Relaxed structures from a DFT study of an N vacancy near the interface of Si3N4 on Si(001)

They can include metastable forms and reference structures, such as a clean host or a free molecule. Learned potentials proposed many of the starting structures, and made any amorphous part.

A reaction's end (H19N71Si163, charge +2), relaxed in r2SCAN:
253
Lattice="11.5491 0 0 0 11.5491 0 0.5542 0.4135 28.1478" pbc="T T T"
N 11.364 5.038 0.036
Si 6.563 8.959 0.076
N 6.545 10.648 0.102
H 0.073 5.999 0.225
N 4.015 3.954 0.414
N 4.154 0.247 0.548
Si 9.701 0.467 0.799
Si 9.907 4.556 0.961
Si 9.712 8.463 0.985
Si 2.459 3.49 1.122
Si 5.613 3.807 1.189
Si 2.547 11.541 1.231
Si 2.807 7.74 1.325
Si 5.639 11.433 1.402
Si 5.202 7.833 1.552
Si 9.962 2.373 2.217
Si 2.119 5.677 2.341
Si 9.764 6.379 2.373
Si 5.879 5.803 2.505
Si 9.625 10.209 2.485
Si 5.983 1.933 2.568
Si 2.166 9.654 2.573
Si 2.266 1.829 2.689
Si 5.716 9.691 2.921
Si 8.029 2.163 3.723
Si 0.181 6.051 3.703
Si 0.202 2.148 3.785
Si 7.869 6.042 3.773
Si 0.101 9.885 3.767
Si 3.964 5.768 3.89
Si 7.822 9.848 3.957
Si 4.142 1.93 4.052
Si 3.843 9.732 4.221
Si 0.188 4.102 5.115
Si 7.933 4.072 5.124
Si 0.173 7.922 5.142
Si 0.172 0.221 5.196
Si 7.896 0.269 5.23
Si 7.856 7.88 5.244
Si 4.052 3.922 5.306
Si 3.959 7.697 5.324
Si 4.012 0.119 5.495
Si 9.836 4.046 6.523
Si 9.817 0.171 6.604
Si 2.07 4.019 6.571
Si 6.026 4.019 6.571
Si 2.029 7.835 6.618
Si 5.942 7.829 6.615
Si 9.817 7.847 6.555
Si 2.021 0.191 6.694
Si 6.02 0.176 6.695
Si 9.826 2.137 7.926
Si 9.827 5.934 7.942
Si 2.052 2.139 7.996
Si 5.991 2.134 7.995
Si 2.069 5.919 7.968
Si 5.983 5.916 7.973
Si 5.993 9.747 7.997
Si 2.083 9.754 7.983
Si 9.823 9.754 7.954
Si 4.021 2.134 9.308
Si 7.929 2.128 9.331
Si 4.023 5.936 9.3
Si 7.909 5.922 9.325
Si 11.727 5.911 9.346
Si 4.034 9.757 9.322
Si 11.701 2.131 9.363
Si 7.919 9.721 9.362
Si 11.732 9.726 9.361
Si 4.038 0.166 10.616
Si 7.939 0.166 10.63
Si 11.737 11.701 10.64
Si 4.02 4.047 10.696
Si 7.913 4.038 10.735
Si 4.036 7.824 10.715
Si 11.738 4.041 10.758
Si 7.904 7.787 10.756
Si 11.747 7.794 10.755
Si 5.987 0.177 11.926
Si 2.119 0.176 11.977
Si 9.847 11.668 12.017
Si 2.134 4.05 12.115
Si 5.943 4.047 12.053
Si 9.831 4.043 12.123
Si 9.83 7.748 12.133
Si 2.136 7.799 12.134
Si 5.947 7.795 12.111
Si 5.954 2.074 13.306
Si 9.896 2.057 13.347
Si 2.084 9.82 13.346
Si 6 9.831 13.296
Si 2.177 2.072 13.376
Si 9.803 9.727 13.369
Si 2.172 5.897 13.621
Si 5.925 5.875 13.568
Si 9.848 5.879 13.635
Si 7.914 2 14.552
Si 4.062 9.946 14.583
Si 11.826 2.034 14.726
Si 7.877 9.718 14.709
Si 11.709 9.748 14.72
Si 4.093 2.077 14.752
Si 7.847 5.831 14.942
Si 11.82 5.862 15.046
Si 4.068 5.87 15.114
Si 4.118 8.157 16.009
Si 7.881 11.705 15.954
Si 7.977 3.733 16.087
Si 4.025 11.74 16.138
Si 11.649 11.669 16.062
Si 7.752 7.846 16.184
Si 11.813 7.937 16.248
Si 0.372 3.782 16.329
Si 4.141 3.681 16.486
H 9.633 9.785 17.169
Si 9.703 0.682 17.339
Si 9.892 3.178 17.342
Si 9.723 8.29 17.328
Si 2.306 8.594 17.395
Si 2.001 11.624 17.415
Si 6.041 11.675 17.39
Si 5.889 8.518 17.514
Si 6.261 3.201 17.616
Si 2.196 3.027 17.89
N 6.082 10.125 18.223
N 2.093 10.119 18.327
H 1.32 5.483 18.38
N 1.699 1.431 18.528
N 6.291 1.54 18.451
N 2.722 7.38 18.583
N 5.617 7.412 18.848
N 9.802 4.111 18.911
N 6.68 4.346 18.928
H 6.359 6.721 18.932
H 6.865 10.093 18.89
H 11.545 7.543 19.056
N 4.066 5.07 19.355
N 1.166 5.463 19.4
Si 4.121 6.784 19.38
N 11.085 9.896 19.531
Si 9.909 11.18 19.466
Si 1.344 7.282 19.588
Si 9.783 8.713 19.63
Si 8.219 4.1 19.684
Si 11.247 4.478 19.827
Si 1.185 10.066 19.831
Si 2.583 4.289 19.887
Si 0.769 1.368 20.026
Si 6.4 1.68 20.187
Si 5.416 4.328 20.157
N 8.715 10.096 20.162
N 10.667 0.927 20.271
H 10.04 1.72 20.362
N 0.564 3.075 20.484
N 7.808 2.62 20.613
N 5.112 2.73 20.701
N 1.623 8.619 20.65
H 4.023 10.442 20.735
H 6.23 8.778 20.848
N 1.525 11.477 20.846
N 9.264 7.767 21.009
N 8.367 5.06 21.115
N 3.816 7.102 21.097
N 5.867 0.495 21.439
N 10.958 5.164 21.383
N 2.906 4.384 21.636
N 5.647 5.186 21.622
Si 3.012 8.485 21.64
Si 8.357 9.214 21.633
H 6.385 5.873 21.693
Si 9.54 6.183 21.744
N 6.61 9.168 21.714
N 3.879 10.175 21.721
Si 11.259 3.511 22.001
Si 8.296 3.585 21.991
Si 4.873 1.786 22.135
Si 4.082 5.691 22.125
Si 2.559 11.474 22.249
N 3.158 1.546 22.28
N 9.8 2.792 22.333
Si 5.735 10.524 22.282
H 11.557 8.822 22.479
Si 2.474 3.094 22.75
H 11.025 11.58 22.799
N 11.319 8.016 23.044
N 0.809 2.967 23.136
N 2.472 8.232 23.152
N 8.955 9.533 23.251
N 9.286 6.437 23.457
N 7.996 3.793 23.689
N 8.222 0.934 23.811
N 5.425 2.012 23.775
N 4.145 5.959 23.833
N 2.127 10.871 23.844
N 10.897 11.515 23.808
Si 9.117 2.403 23.87
Si 1.154 7.496 23.873
Si 9.835 8.091 23.861
N 1.372 5.834 23.967
N 6.041 10.807 23.967
Si 9.23 11.078 24.181
N 3.081 3.535 24.259
H 0.559 5.348 24.334
H 4.412 7.912 24.316
Si 6.59 0.882 24.422
Si 8.367 5.319 24.483
Si 2.68 9.291 24.466
Si 2.788 5.202 24.697
N 4.327 8.837 24.725
Si 11.98 2.749 24.796
N 7.006 6.293 24.832
Si 0.788 11.561 24.794
Si 5.444 5.659 24.939
N 10.281 2.514 25.035
Si 4.444 2.8 25.02
N 1.406 8.423 25.347
Si 5.596 9.77 25.314
N 1.287 1.509 25.517
N 10.104 8.407 25.569
N 5.202 4.156 25.714
N 11.947 4.122 25.81
N 8.8 10.84 25.846
N 9.093 4.872 25.997
N 6.576 1.016 26.153
Si 10.313 3.737 26.214
N 11.901 10.713 26.153
N 3.91 1.756 26.279
N 6.978 8.841 26.254
Si 11.659 9.036 26.288
N 2.788 5.331 26.423
Si 6.737 7.073 26.4
Si 8.811 9.228 26.363
N 5.149 6.535 26.493
N 4.734 10.616 26.486
Si 2.295 1.736 26.936
Si 8 0.401 27.024
Si 5.028 0.666 26.982
Si 4.42 5.071 27.019
H 4.103 10.047 27.038
Si 1.388 4.587 27.113
H 10.326 3.261 27.595
N 7.761 6.578 27.638
Si 8.557 5.077 27.669
Si 11.995 11.088 27.839
N 9.039 1.343 27.877
N 2.03 3.204 27.906
H 2.994 8.338 28.036
N 11.598 9.254 28.039
N 2.036 11.901 27.983
H 7.732 2.978 28.111
N 7.379 3.941 28.142
H 8.334 7.309 28.051
N 8.835 8.997 28.066

A reaction's end (H19N71Si163, charge +2), relaxed in r2SCAN:
253
Lattice="11.5491 0 0 0 11.5491 0 0.5542 0.4135 28.1478" pbc="T T T"
N 6.85 3.523 0.022
Si 6.544 8.945 0.024
N 11.398 4.992 0.094
N 6.553 10.637 0.123
H 0.069 5.974 0.22
N 4.023 3.92 0.464
N 4.148 0.207 0.566
Si 9.713 0.433 0.79
Si 9.707 8.454 0.948
Si 9.915 4.531 0.968
Si 2.467 3.436 1.13
Si 5.629 3.792 1.204
Si 2.541 11.514 1.224
Si 2.807 7.72 1.335
Si 5.638 11.409 1.403
Si 5.206 7.831 1.544
Si 9.958 2.348 2.235
Si 2.122 5.658 2.356
Si 9.762 6.375 2.381
Si 5.879 5.803 2.508
Si 9.63 10.173 2.499
Si 5.988 1.914 2.579
Si 2.157 9.629 2.59
Si 2.264 1.799 2.715
Si 5.714 9.669 2.934
Si 8.03 2.155 3.737
Si 0.181 6.045 3.701
Si 0.203 2.14 3.796
Si 7.87 6.045 3.775
Si 0.093 9.88 3.776
Si 3.967 5.766 3.897
Si 7.816 9.852 3.964
Si 4.147 1.929 4.06
Si 3.837 9.743 4.227
Si 0.185 4.107 5.128
Si 7.933 4.077 5.132
Si 0.167 0.222 5.212
Si 7.9 0.27 5.246
Si 0.169 7.92 5.157
Si 4.053 3.924 5.32
Si 3.967 7.695 5.333
Si 7.857 7.882 5.256
Si 4.014 0.119 5.512
Si 9.835 4.059 6.531
Si 9.816 0.183 6.618
Si 2.071 4.033 6.578
Si 6.031 4.032 6.579
Si 5.943 7.848 6.624
Si 2.028 7.858 6.621
Si 9.813 7.864 6.566
Si 2.018 0.207 6.701
Si 6.022 0.188 6.705
Si 9.827 2.153 7.937
Si 5.992 2.148 8.002
Si 2.052 2.156 8.003
Si 2.074 5.938 7.972
Si 5.984 5.931 7.983
Si 9.827 5.951 7.953
Si 2.085 9.776 7.991
Si 5.994 9.764 8.008
Si 9.826 9.775 7.969
Si 4.023 2.164 9.31
Si 7.929 2.159 9.336
Si 4.024 5.968 9.303
Si 7.912 5.955 9.335
Si 4.032 9.78 9.326
Si 11.702 2.16 9.368
Si 11.727 5.945 9.352
Si 7.917 9.749 9.37
Si 11.732 9.752 9.371
Si 4.035 0.196 10.61
Si 7.936 0.199 10.631
Si 11.746 0.187 10.644
Si 4.017 4.078 10.696
Si 7.912 4.067 10.739
Si 4.035 7.854 10.717
Si 11.744 4.071 10.759
Si 7.911 7.825 10.764
Si 11.758 7.83 10.765
Si 5.978 0.223 11.921
Si 2.124 0.224 11.983
Si 9.845 11.71 12.012
Si 2.136 4.096 12.121
Si 5.94 4.093 12.052
Si 9.832 4.087 12.125
Si 2.144 7.834 12.149
Si 5.947 7.83 12.106
Si 9.839 7.791 12.144
Si 5.924 2.12 13.301
Si 9.893 2.096 13.339
Si 2.102 9.868 13.341
Si 6.015 9.871 13.273
Si 2.169 2.125 13.382
Si 9.833 9.782 13.369
Si 2.169 5.939 13.638
Si 5.92 5.919 13.564
Si 9.858 5.923 13.637
Si 7.888 2.031 14.53
Si 4.086 10.014 14.575
Si 11.815 2.117 14.733
Si 7.889 9.745 14.689
Si 11.743 9.822 14.734
Si 4.072 2.177 14.784
Si 7.845 5.858 14.931
Si 4.076 5.921 15.127
Si 11.816 5.919 15.07
Si 7.902 11.73 15.921
Si 4.161 8.216 15.975
Si 4.055 0.266 16.121
Si 7.924 3.751 16.066
Si 11.689 11.757 16.067
Si 7.798 7.875 16.159
Si 11.855 8.019 16.246
Si 0.329 3.85 16.346
Si 4.095 3.779 16.546
H 9.609 9.83 17.135
Si 9.716 0.703 17.315
Si 9.822 3.174 17.312
Si 9.755 8.345 17.326
Si 2.39 8.687 17.387
Si 6.07 11.705 17.391
Si 5.93 8.536 17.491
Si 2.058 11.768 17.452
Si 6.223 3.211 17.629
Si 2.123 3.307 17.992
N 6.115 10.144 18.176
N 2.136 10.221 18.296
N 6.316 1.547 18.448
N 1.762 1.606 18.54
N 2.794 7.395 18.485
H 11.814 5.199 18.707
H 11.597 7.277 18.767
N 5.666 7.419 18.789
N 9.646 3.968 18.894
N 6.634 4.326 18.93
H 6.418 6.747 18.915
H 6.798 10.112 18.943
N 4.104 5.101 19.403
Si 4.185 6.811 19.409
Si 1.354 7.277 19.432
N 11.126 9.93 19.483
Si 9.954 11.217 19.456
Si 9.804 8.765 19.638
Si 8.142 4.061 19.699
Si 11.097 4.447 19.737
Si 1.243 10.116 19.827
Si 0.829 1.442 20.045
Si 2.549 4.648 20.137
N 10.716 0.982 20.214
Si 6.404 1.672 20.219
Si 5.389 4.287 20.184
N 8.757 10.149 20.164
H 10.083 1.77 20.301
N 0.543 3.148 20.485
N 1.587 8.626 20.515
N 1.728 6.133 20.588
N 7.779 2.623 20.655
N 5.076 2.686 20.667
N 1.569 11.53 20.826
H 3.966 10.155 20.896
N 9.24 7.796 20.985
H 6.126 8.67 21.013
N 8.329 5.067 21.093
N 4.096 7.118 21.178
N 10.861 5.154 21.31
N 5.975 0.551 21.498
Si 2.491 7.572 21.484
H 6.506 5.764 21.637
Si 8.325 9.248 21.612
N 5.772 5.069 21.683
Si 9.502 6.194 21.703
N 6.603 9.222 21.725
N 3.112 4.333 21.788
N 3.972 10.376 21.892
Si 8.283 3.604 22.002
Si 11.257 3.565 21.986
Si 4.874 1.79 22.14
Si 4.265 5.661 22.201
Si 2.645 11.457 22.228
N 9.803 2.818 22.342
Si 5.677 10.566 22.284
N 3.163 1.558 22.356
H 11.563 8.753 22.492
Si 2.511 3.092 22.823
H 11.025 11.54 22.792
N 11.263 7.956 23.042
N 0.814 3.017 23.141
N 2.357 8.009 23.064
N 8.938 9.547 23.244
N 9.225 6.442 23.431
N 7.998 3.796 23.711
N 8.221 0.942 23.836
N 5.431 2.033 23.802
Si 9.782 8.089 23.836
N 2.082 10.803 23.789
N 10.885 11.509 23.801
Si 9.122 2.405 23.861
N 4.192 5.924 23.908
Si 1.057 7.398 23.922
N 6.037 10.82 23.994
N 1.321 5.755 24.073
H 4.437 7.901 24.201
Si 9.22 11.08 24.172
Si 2.65 9.199 24.253
Si 6.583 0.88 24.425
N 3.051 3.51 24.375
H 0.568 5.242 24.523
Si 8.369 5.317 24.483
N 4.285 8.802 24.646
Si 2.799 5.19 24.736
Si 11.986 2.724 24.789
Si 0.795 11.513 24.758
N 7.015 6.276 24.898
N 10.281 2.493 25.042
Si 5.465 5.627 25.015
Si 4.451 2.784 25.057
N 1.389 8.406 25.299
Si 5.531 9.756 25.261
N 1.29 1.466 25.5
N 10.084 8.388 25.556
N 5.215 4.125 25.791
N 11.945 4.052 25.88
N 8.806 10.835 25.854
N 9.114 4.875 26.007
N 11.888 10.694 26.139
N 6.572 0.997 26.177
Si 10.302 3.701 26.222
Si 11.658 9.016 26.244
N 3.917 1.709 26.301
N 6.972 8.828 26.281
Si 8.808 9.22 26.348
Si 6.747 7.06 26.445
N 2.791 5.326 26.48
N 4.742 10.554 26.518
N 5.167 6.511 26.575
Si 2.296 1.696 26.913
Si 5.031 0.613 26.982
H 3.999 10.029 26.961
Si 7.997 11.932 27.018
Si 1.405 4.547 27.143
Si 4.42 5.051 27.064
H 10.243 3.25 27.616
Si 8.574 5.074 27.668
N 7.776 6.57 27.691
Si 11.996 11.048 27.813
N 9.031 1.312 27.91
N 2.05 3.158 27.927
N 11.6 9.224 28.02
N 2.025 11.872 27.991
H 7.73 2.966 28.101
H 8.37 7.302 28.071
H 2.972 8.312 28.054
N 8.831 8.998 28.063

A reaction's end (H19N71Si163, charge +2), relaxed in r2SCAN:
253
Lattice="11.5491 0 0 0 11.5491 0 0.5542 0.4135 28.1478" pbc="T T T"
N 11.353 5.037 0.028
Si 6.558 8.956 0.083
N 6.543 10.645 0.107
H 0.065 5.998 0.221
N 4.003 3.955 0.416
N 4.15 0.24 0.551
Si 9.696 0.466 0.796
Si 9.903 4.553 0.966
Si 9.708 8.458 0.988
Si 2.449 3.491 1.128
Si 5.603 3.808 1.191
Si 2.545 11.539 1.24
Si 2.805 7.744 1.329
Si 5.636 11.432 1.406
Si 5.199 7.834 1.559
Si 9.961 2.371 2.218
Si 2.116 5.682 2.345
Si 9.763 6.379 2.375
Si 5.877 5.803 2.507
Si 9.624 10.209 2.484
Si 5.98 1.935 2.569
Si 2.166 9.655 2.582
Si 2.265 1.83 2.694
Si 5.717 9.693 2.926
Si 8.028 2.169 3.724
Si 0.181 6.057 3.707
Si 0.202 2.152 3.788
Si 7.868 6.046 3.776
Si 0.1 9.891 3.77
Si 3.963 5.773 3.893
Si 7.824 9.854 3.96
Si 4.143 1.936 4.056
Si 3.845 9.738 4.227
Si 0.192 4.109 5.116
Si 7.937 4.078 5.126
Si 0.175 7.93 5.146
Si 0.175 0.228 5.199
Si 7.899 0.275 5.232
Si 7.86 7.886 5.246
Si 4.056 3.929 5.309
Si 3.963 7.703 5.329
Si 4.016 0.126 5.499
Si 9.841 4.055 6.524
Si 9.821 0.18 6.606
Si 2.075 4.029 6.573
Si 6.032 4.029 6.573
Si 2.034 7.846 6.622
Si 5.947 7.839 6.619
Si 9.821 7.856 6.559
Si 2.026 0.2 6.697
Si 6.025 0.186 6.697
Si 9.835 2.148 7.927
Si 9.835 5.944 7.944
Si 2.059 2.15 7.997
Si 5.999 2.144 7.996
Si 2.077 5.929 7.97
Si 5.992 5.926 7.976
Si 2.091 9.766 7.988
Si 6.001 9.758 8
Si 9.831 9.765 7.957
Si 4.03 2.148 9.309
Si 7.938 2.142 9.331
Si 0.187 5.924 9.348
Si 4.032 5.949 9.302
Si 7.918 5.935 9.328
Si 4.044 9.772 9.327
Si 11.71 2.145 9.364
Si 0.192 9.74 9.364
Si 7.928 9.736 9.366
Si 4.05 0.184 10.62
Si 7.952 0.184 10.632
Si 11.75 0.169 10.642
Si 4.031 4.06 10.697
Si 7.925 4.052 10.737
Si 4.048 7.838 10.717
Si 11.75 4.055 10.759
Si 7.918 7.801 10.758
Si 11.759 7.808 10.757
Si 6.003 0.202 11.929
Si 2.132 0.196 11.982
Si 9.86 11.688 12.018
Si 2.147 4.066 12.117
Si 5.955 4.063 12.054
Si 9.844 4.06 12.123
Si 2.148 7.815 12.136
Si 5.962 7.811 12.111
Si 9.844 7.764 12.135
Si 5.969 2.098 13.317
Si 9.914 2.077 13.35
Si 2.101 9.837 13.345
Si 6.018 9.852 13.288
Si 2.189 2.093 13.384
Si 9.823 9.747 13.367
Si 2.186 5.913 13.623
Si 5.939 5.889 13.567
Si 9.867 5.895 13.636
Si 7.935 2.027 14.56
Si 4.083 9.967 14.575
Si 0.289 2.065 14.736
Si 7.896 9.74 14.7
Si 11.727 9.767 14.721
Si 4.105 2.106 14.763
Si 7.864 5.845 14.939
Si 11.836 5.881 15.05
Si 4.086 5.89 15.114
Si 4.146 8.179 15.997
Si 7.899 11.726 15.951
Si 8.003 3.756 16.106
Si 11.672 11.693 16.06
Si 4.04 11.758 16.132
Si 7.772 7.865 16.167
Si 11.842 7.955 16.244
Si 0.396 3.814 16.342
Si 4.146 3.715 16.498
H 9.635 9.791 17.181
Si 9.722 0.694 17.337
Si 9.742 8.293 17.31
Si 9.927 3.208 17.364
Si 2.343 8.607 17.386
Si 2.023 11.646 17.417
Si 6.055 11.693 17.379
Si 5.917 8.537 17.504
Si 6.274 3.224 17.617
Si 2.192 3.085 17.912
N 6.099 10.144 18.214
N 2.103 10.132 18.317
N 6.297 1.555 18.445
N 1.728 1.458 18.531
N 2.786 7.394 18.554
N 5.672 7.434 18.846
N 6.715 4.36 18.937
H 6.398 6.722 18.891
H 6.88 10.112 18.883
N 9.858 4.147 18.952
H 11.587 7.517 18.962
N 4.119 5.098 19.357
Si 4.168 6.813 19.371
Si 9.923 11.153 19.443
Si 1.373 7.196 19.501
N 11.09 9.865 19.528
N 1.21 5.495 19.632
Si 9.785 8.69 19.616
Si 8.257 4.093 19.68
Si 11.355 4.503 19.812
Si 1.197 10.026 19.816
Si 2.597 4.402 19.865
Si 0.784 1.343 20.006
N 8.721 10.081 20.147
N 10.679 0.902 20.248
Si 6.406 1.68 20.178
Si 5.446 4.338 20.167
H 10.052 1.7 20.253
N 0.517 3.038 20.497
N 7.824 2.611 20.596
N 1.632 8.568 20.6
N 5.14 2.741 20.71
H 4.019 10.435 20.727
H 6.232 8.777 20.842
N 1.525 11.452 20.835
N 9.245 7.758 21.011
N 8.414 5.024 21.128
N 3.874 7.112 21.102
N 5.872 0.493 21.434
N 10.952 5.153 21.499
N 2.944 4.375 21.639
N 5.689 5.184 21.644
Si 3.001 8.463 21.611
Si 8.352 9.224 21.622
H 6.372 5.929 21.673
N 6.61 9.17 21.708
N 3.876 10.169 21.714
H 11.806 5.624 21.817
Si 9.458 6.209 21.784
Si 11.236 3.334 21.999
Si 8.284 3.55 21.994
Si 4.879 1.785 22.128
Si 4.107 5.688 22.121
Si 2.561 11.463 22.233
N 3.164 1.536 22.264
N 9.764 2.714 22.339
Si 5.724 10.52 22.274
H 11.543 8.746 22.418
Si 2.488 3.087 22.731
H 11.026 11.538 22.805
N 11.302 7.973 23.028
N 0.817 2.924 23.137
N 2.454 8.228 23.132
N 8.956 9.537 23.244
N 9.241 6.453 23.48
N 8.001 3.786 23.692
N 8.207 0.923 23.831
N 5.418 2.007 23.778
N 4.137 5.954 23.832
N 2.125 10.869 23.836
N 10.893 11.507 23.816
Si 9.097 2.387 23.895
N 1.351 5.821 23.947
Si 1.149 7.493 23.872
Si 9.825 8.1 23.865
N 6.028 10.799 23.964
Si 9.226 11.072 24.189
N 3.065 3.522 24.258
H 4.402 7.904 24.302
Si 6.572 0.87 24.428
H 0.558 5.352 24.387
Si 2.674 9.286 24.447
Si 8.347 5.31 24.502
Si 2.781 5.192 24.683
N 4.316 8.828 24.715
Si 11.984 2.74 24.804
N 6.989 6.281 24.846
Si 0.79 11.554 24.796
Si 5.426 5.656 24.947
N 10.281 2.51 25.037
Si 4.432 2.793 25.021
N 1.398 8.418 25.336
Si 5.584 9.761 25.31
N 1.282 1.501 25.529
N 10.102 8.408 25.567
N 5.184 4.152 25.717
N 11.942 4.123 25.802
N 8.796 10.832 25.852
N 9.086 4.862 26.004
N 6.565 1.005 26.158
Si 10.311 3.732 26.218
N 11.91 10.706 26.155
N 3.903 1.748 26.282
N 6.971 8.834 26.253
Si 11.658 9.033 26.29
N 2.773 5.332 26.411
Si 6.723 7.068 26.41
Si 8.803 9.221 26.367
N 5.133 6.533 26.5
N 4.724 10.604 26.487
Si 2.291 1.731 26.946
Si 5.019 0.655 26.986
Si 4.403 5.069 27.02
H 4.093 10.035 27.038
Si 7.993 11.944 27.028
Si 1.381 4.586 27.111
H 10.339 3.259 27.598
N 7.754 6.572 27.641
Si 8.549 5.071 27.678
Si 11.992 11.085 27.842
N 9.034 1.344 27.872
N 2.023 3.204 27.906
H 2.991 8.345 28.041
N 11.593 9.249 28.039
N 2.031 11.899 27.993
H 7.717 2.973 28.109
N 7.366 3.938 28.14
H 8.322 7.303 28.059
N 8.829 8.989 28.068
